Relaxed point defects in CdBe2Te3 (Cc)

Each is one defect in a periodic cell, named by the atoms that it adds and removes. Nearby atoms may have rearranged, and its site needn't be the most stable one. Unless it was free, the lattice is the bulk crystal's, which may come from another functional.

Te in place of one Be atom (Be31Cd16Te49, charge +2), relaxed in r2SCAN+rVV10:
96
Lattice="4.6438 0 -13.5842 -14.4698 0 -0.0891 -7.2349 12.6283 -0.0446" pbc="T T T"
Be -9.848 9.393 -13.67
Be -13.467 11.564 -13.689
Be -6.2 3.056 -13.621
Be -2.607 9.359 -13.605
Te 0.707 2.875 -11.341
Te -9.8 5.631 -11.317
Te -2.823 5.298 -11.167
Te -9.67 9.249 -11.182
Te -13.668 11.596 -11.223
Te -6.435 11.599 -11.201
Te -9.566 1.019 -11.087
Te -6.048 2.908 -11.135
Te -2.429 9.198 -11.125
Te -13.329 7.625 -10.972
Te -2.56 1.264 -10.907
Te -6.067 7.648 -10.93
Cd -11.059 11.503 -10.279
Be -0.28 0.948 -10.207
Be -7.278 1.052 -10.17
Te -11.072 3.259 -10.202
Be -3.75 3.256 -10.189
Cd -7.223 5.232 -10.204
Cd -0.222 5.303 -10.217
Be -3.771 7.361 -10.214
Be -11.055 7.474 -10.211
Be -14.622 9.558 -10.249
Be -7.372 9.557 -10.216
Cd -3.874 11.382 -10.207
Te -0.341 1.004 -7.76
Te -11.161 7.332 -7.78
Te -3.918 7.326 -7.761
Te -14.446 9.702 -7.784
Te -7.191 9.707 -7.752
Te -7.529 1.003 -7.75
Te -3.572 3.414 -7.726
Te -14.425 4.991 -7.569
Te -18.078 11.32 -7.556
Te -7.221 5.021 -7.459
Te -10.849 11.311 -7.531
Te -10.746 3.362 -7.246
Cd -4.876 1.098 -6.883
Cd -15.755 7.38 -6.941
Cd -8.529 7.429 -6.874
Be -15.758 11.564 -6.871
Be -8.532 11.554 -6.853
Cd -12.242 0.989 -6.818
Be -1.277 3.063 -6.8
Be -12.165 5.327 -6.777
Be -4.891 5.276 -6.811
Be -12.15 9.381 -6.842
Be -4.897 9.359 -6.804
Be -8.36 3.036 -6.695
Te -5.08 5.319 -4.36
Te -11.981 9.251 -4.377
Te -15.962 11.622 -4.423
Te -8.71 11.612 -4.402
Te -8.336 2.908 -4.269
Te -1.135 2.916 -4.324
Te -12.349 5.34 -4.345
Te -4.752 9.224 -4.329
Te -15.64 7.633 -4.174
Te -12.037 1.304 -4.078
Te -4.779 1.308 -4.118
Te -8.404 7.621 -4.113
Be -2.466 1.043 -3.453
Be -13.323 3.268 -3.467
Cd -9.697 5.228 -3.486
Cd -2.444 5.229 -3.462
Be -13.333 7.419 -3.488
Be -16.929 9.573 -3.492
Cd -6.095 11.505 -3.483
Cd -13.322 11.551 -3.539
Be -9.707 1.041 -3.428
Be -6.038 3.267 -3.442
Be -6.088 7.369 -3.43
Be -9.683 9.573 -3.444
Te -9.902 1.003 -0.97
Te -2.678 0.99 -0.993
Te -13.143 3.414 -0.979
Te -5.974 3.404 -0.998
Te -6.279 7.322 -0.969
Te -13.503 7.366 -1.041
Te -16.785 9.707 -1.007
Te -9.538 9.705 -0.962
Te -16.813 5.006 -0.766
Te -20.42 11.292 -0.802
Te -13.196 11.326 -0.765
Te -9.586 5.007 -0.719
Cd -14.493 1.084 -0.345
Be -3.688 3.048 -0.193
Be -14.485 5.289 -0.2
Cd -18.116 7.409 -0.167
Cd -7.254 1.087 -0.102
Cd -10.872 7.406 -0.117
Be -10.883 11.549 -0.083
Be -7.269 5.268 -0.044

One interstitial Cd atom (Be32Cd17Te48, charge +2), relaxed in r2SCAN+rVV10:
97
Lattice="4.6438 0 -13.5842 -14.4698 0 -0.0891 -7.2349 12.6283 -0.0446" pbc="T T T"
Cd -13.519 7.279 -13.673
Be -6.208 3.085 -13.602
Be 1.082 3.061 -13.565
Be -9.819 5.239 -13.639
Be -2.619 5.298 -13.612
Be -2.6 9.377 -13.585
Be -6.183 11.582 -13.607
Cd -11.001 11.596 -12.793
Te -10.02 5.308 -11.19
Te -2.784 5.301 -11.162
Te -9.676 9.24 -11.158
Te -13.652 11.611 -11.208
Te -6.381 11.618 -11.173
Te -6.051 2.931 -11.143
Te 1.185 2.913 -11.094
Te -2.429 9.226 -11.114
Te -9.699 1.311 -10.93
Te -2.476 1.265 -10.908
Te -13.325 7.596 -10.934
Te -6.093 7.627 -10.906
Cd -7.392 5.236 -10.277
Be -14.61 9.516 -10.251
Cd -3.744 11.536 -10.261
Be -0.12 1.036 -10.197
Be -7.391 1.108 -10.232
Be -10.98 3.259 -10.232
Be -3.765 3.263 -10.219
Cd -0.165 5.195 -10.224
Be -11.026 7.347 -10.244
Be -3.77 7.367 -10.214
Be -7.327 9.592 -10.209
Cd -11.041 11.526 -9.979
Te -7.561 1.009 -7.787
Te -10.824 3.398 -7.763
Te -11.169 7.323 -7.792
Te -3.941 7.326 -7.767
Te -14.443 9.7 -7.786
Te -0.322 1.004 -7.742
Te -3.574 3.398 -7.746
Te -7.215 9.71 -7.74
Te -14.472 5 -7.554
Te -18.103 11.322 -7.592
Te -7.238 5.006 -7.518
Te -10.87 11.338 -7.327
Cd -12.157 1.095 -6.921
Be -12.158 5.253 -6.868
Be -4.92 5.261 -6.851
Cd -15.782 7.389 -6.945
Cd -8.535 7.398 -6.886
Be -15.787 11.567 -6.923
Cd -4.956 1.164 -6.842
Be -8.525 3.064 -6.843
Be -1.279 3.052 -6.787
Be -12.162 9.33 -6.819
Be -4.906 9.369 -6.83
Be -8.498 11.576 -6.803
Te -15.957 11.618 -4.46
Te -8.357 2.928 -4.359
Te -12.334 5.3 -4.41
Te -5.092 5.319 -4.392
Te -1.123 2.912 -4.306
Te -11.982 9.209 -4.341
Te -4.753 9.226 -4.349
Te -8.693 11.619 -4.347
Te -15.631 7.614 -4.174
Te -12.004 1.315 -4.145
Te -4.773 1.325 -4.077
Te -8.402 7.622 -4.119
Be -16.921 9.563 -3.581
Cd -13.314 11.545 -3.629
Be -9.681 1.057 -3.511
Be -13.296 3.258 -3.461
Be -6.06 3.283 -3.457
Cd -9.705 5.228 -3.509
Cd -2.464 5.216 -3.475
Be -13.322 7.35 -3.477
Cd -6.047 11.54 -3.496
Be -2.449 1.059 -3.398
Be -6.087 7.37 -3.444
Be -9.672 9.568 -3.423
Te -9.884 1.009 -1.009
Te -13.136 3.388 -0.975
Te -5.839 3.514 -0.972
Te -13.459 7.272 -1.015
Te -6.286 7.351 -0.978
Te -16.827 9.598 -1.044
Te -2.644 1.009 -0.936
Te -9.543 9.707 -0.941
Te -16.756 4.989 -0.788
Te -20.474 11.333 -0.811
Te -13.156 11.315 -0.819
Te -9.555 4.996 -0.739
Cd -7.134 1.303 -0.186
Be -18.21 11.54 -0.156
Cd -14.491 1.119 -0.109
Cd -10.833 7.387 -0.086
Be -14.409 9.274 -0.119

One Be vacancy (Be31Cd16Te48, charge -2), relaxed in r2SCAN+rVV10:
95
Lattice="4.6438 0 -13.5842 -14.4698 0 -0.0891 -7.2349 12.6283 -0.0446" pbc="T T T"
Be -13.465 11.56 -13.676
Be 0.993 3.035 -13.552
Be -6.217 3.068 -13.601
Be -9.824 5.311 -13.597
Be -2.605 5.261 -13.602
Be -9.799 9.401 -13.642
Be -2.562 9.373 -13.599
Be -6.196 11.587 -13.637
Cd -9.826 1.105 -13.539
Te 1.207 2.846 -11.164
Te -10.088 5.28 -11.208
Te -9.637 9.264 -11.167
Te -13.63 11.606 -11.22
Te -6.355 11.63 -11.178
Te -6.073 2.921 -11.124
Te -2.751 5.308 -11.138
Te -2.431 9.231 -11.117
Te -2.51 1.299 -10.884
Te -13.305 7.603 -10.936
Te -6.081 7.602 -10.889
Te -9.723 1.434 -10.826
Be -7.446 1.027 -10.271
Be -0.169 1.094 -10.274
Cd -0.063 5.116 -10.302
Cd -7.504 5.217 -10.318
Be -10.943 7.353 -10.32
Be -14.59 9.554 -10.286
Be -7.326 9.588 -10.251
Cd -11.009 11.53 -10.317
Cd -3.666 11.629 -10.318
Be -3.768 3.268 -10.22
Be -3.758 7.37 -10.223
Te -7.561 1.03 -7.771
Te -0.284 1.023 -7.766
Te -11.161 7.332 -7.817
Te -3.913 7.338 -7.75
Te -14.435 9.724 -7.793
Te -7.195 9.722 -7.754
Te -3.573 3.402 -7.727
Te -10.737 3.479 -7.742
Te -14.419 4.998 -7.582
Te -18.096 11.352 -7.604
Te -7.217 5.005 -7.529
Te -10.843 11.347 -7.546
Cd -12.08 1.209 -6.979
Cd -15.73 7.381 -6.954
Cd -4.935 1.108 -6.877
Cd -8.525 7.396 -6.917
Be -12.114 9.38 -6.878
Be -15.784 11.592 -6.901
Be -8.517 11.601 -6.864
Be -8.558 3.088 -6.778
Be -1.252 3.064 -6.807
Be -12.089 5.231 -6.822
Be -4.914 5.268 -6.833
Be -4.883 9.401 -6.822
Te -12.343 5.329 -4.365
Te -5.085 5.316 -4.364
Te -11.973 9.249 -4.386
Te -15.955 11.63 -4.428
Te -8.7 11.627 -4.391
Te -8.347 2.922 -4.308
Te -1.114 2.931 -4.311
Te -4.743 9.246 -4.33
Te -12.014 1.318 -4.161
Te -15.631 7.622 -4.172
Te -4.762 1.318 -4.1
Te -8.392 7.62 -4.134
Cd -9.702 5.224 -3.482
Be -13.313 7.399 -3.458
Be -16.907 9.573 -3.48
Cd -13.312 11.557 -3.523
Cd -6.069 11.562 -3.464
Be -9.711 1.068 -3.434
Be -2.442 1.066 -3.395
Be -13.285 3.26 -3.42
Be -6.06 3.263 -3.407
Cd -2.455 5.225 -3.425
Be -6.076 7.379 -3.428
Be -9.666 9.574 -3.444
Te -9.895 1.009 -0.973
Te -6.247 7.322 -0.965
Te -13.49 7.36 -1.015
Te -16.759 9.709 -0.997
Te -9.514 9.71 -0.96
Te -2.604 1.013 -0.942
Te -13.16 3.407 -0.943
Te -5.922 3.409 -0.95
Te -16.792 4.995 -0.758
Te -20.426 11.34 -0.788
Te -9.567 5.021 -0.705
Te -13.167 11.355 -0.749
Cd -7.253 1.113 -0.067
Cd -18.079 7.388 -0.122
Cd -10.866 7.417 -0.074

One Cd vacancy (Be32Cd15Te48, charge -2), relaxed in r2SCAN+rVV10:
95
Lattice="4.6438 0 -13.5842 -14.4698 0 -0.0891 -7.2349 12.6283 -0.0446" pbc="T T T"
Be -9.81 9.388 -13.659
Be -2.591 5.263 -13.624
Be -2.505 9.452 -13.622
Te -9.662 1.374 -11.25
Te -6.041 2.914 -11.154
Te -10.011 5.305 -11.204
Te -9.654 9.251 -11.159
Te -13.64 11.634 -11.216
Te -6.355 11.637 -11.172
Te 1.209 2.909 -11.094
Te -2.766 5.319 -11.146
Te -2.43 9.262 -11.11
Te -13.314 7.63 -10.953
Te -2.453 1.315 -10.891
Te -6.073 7.631 -10.912
Cd -3.657 11.698 -10.351
Be -7.481 1.084 -10.29
Be -10.906 3.181 -10.284
Cd -7.375 5.217 -10.303
Be -10.987 7.371 -10.274
Be -14.601 9.586 -10.276
Cd -11.014 11.554 -10.304
Be -0.128 1.058 -10.191
Be -3.749 3.263 -10.211
Cd -0.121 5.208 -10.247
Be -3.75 7.399 -10.217
Be -7.336 9.6 -10.234
Te -7.575 1.021 -7.805
Te -10.81 3.386 -7.779
Te -11.166 7.329 -7.798
Te -14.432 9.725 -7.78
Te -0.306 1.022 -7.716
Te -3.585 3.396 -7.712
Te -3.934 7.341 -7.743
Te -7.201 9.729 -7.738
Te -18.081 11.336 -7.637
Te -14.466 5.013 -7.55
Te -7.23 5.015 -7.519
Te -10.85 11.344 -7.521
Cd -12.135 1.086 -6.886
Be -12.14 5.247 -6.854
Cd -15.764 7.416 -6.922
Cd -8.527 7.415 -6.879
Be -15.784 11.589 -6.892
Cd -4.953 1.104 -6.834
Be -8.519 3.061 -6.827
Be -4.915 5.264 -6.813
Be -12.125 9.384 -6.842
Be -4.89 9.407 -6.798
Be -8.53 11.589 -6.808
Be -1.277 3.062 -6.746
Te -12.327 5.3 -4.39
Te -11.972 9.249 -4.36
Te -15.948 11.627 -4.428
Te -8.682 11.632 -4.351
Te -8.358 2.921 -4.342
Te -1.104 2.902 -4.272
Te -5.084 5.312 -4.35
Te -4.756 9.281 -4.306
Te -12.022 1.295 -4.123
Te -4.751 1.314 -4.062
Te -15.631 7.619 -4.149
Te -8.389 7.625 -4.106
Cd -9.695 5.223 -3.474
Be -13.302 7.376 -3.462
Be -16.914 9.577 -3.47
Cd -13.311 11.557 -3.5
Be -9.711 1.062 -3.432
Be -6.053 3.254 -3.395
Cd -2.444 5.199 -3.423
Be -6.062 7.389 -3.418
Be -9.659 9.591 -3.414
Be -2.441 1.054 -3.276
Be -13.269 3.255 -3.344
Cd -6.088 11.554 -3.27
Te -9.897 1.009 -0.978
Te -13.486 7.323 -1.003
Te -6.248 7.344 -0.959
Te -16.774 9.728 -0.992
Te -13.235 3.248 -0.908
Te -5.885 3.393 -0.918
Te -9.508 9.733 -0.943
Te -2.409 1.008 -0.848
Te -16.777 4.992 -0.748
Te -9.561 5.009 -0.708
Te -13.155 11.341 -0.731
Te -20.542 11.525 -0.629
Cd -18.078 7.398 -0.15
Cd -7.26 1.099 -0.089
Be -10.935 3.072 -0.083
Be -14.418 5.192 -0.106
Cd -10.842 7.43 -0.115
Be -18.202 11.563 -0.119
Be -10.806 11.67 -0.082
Be -3.54 2.967 -0.022
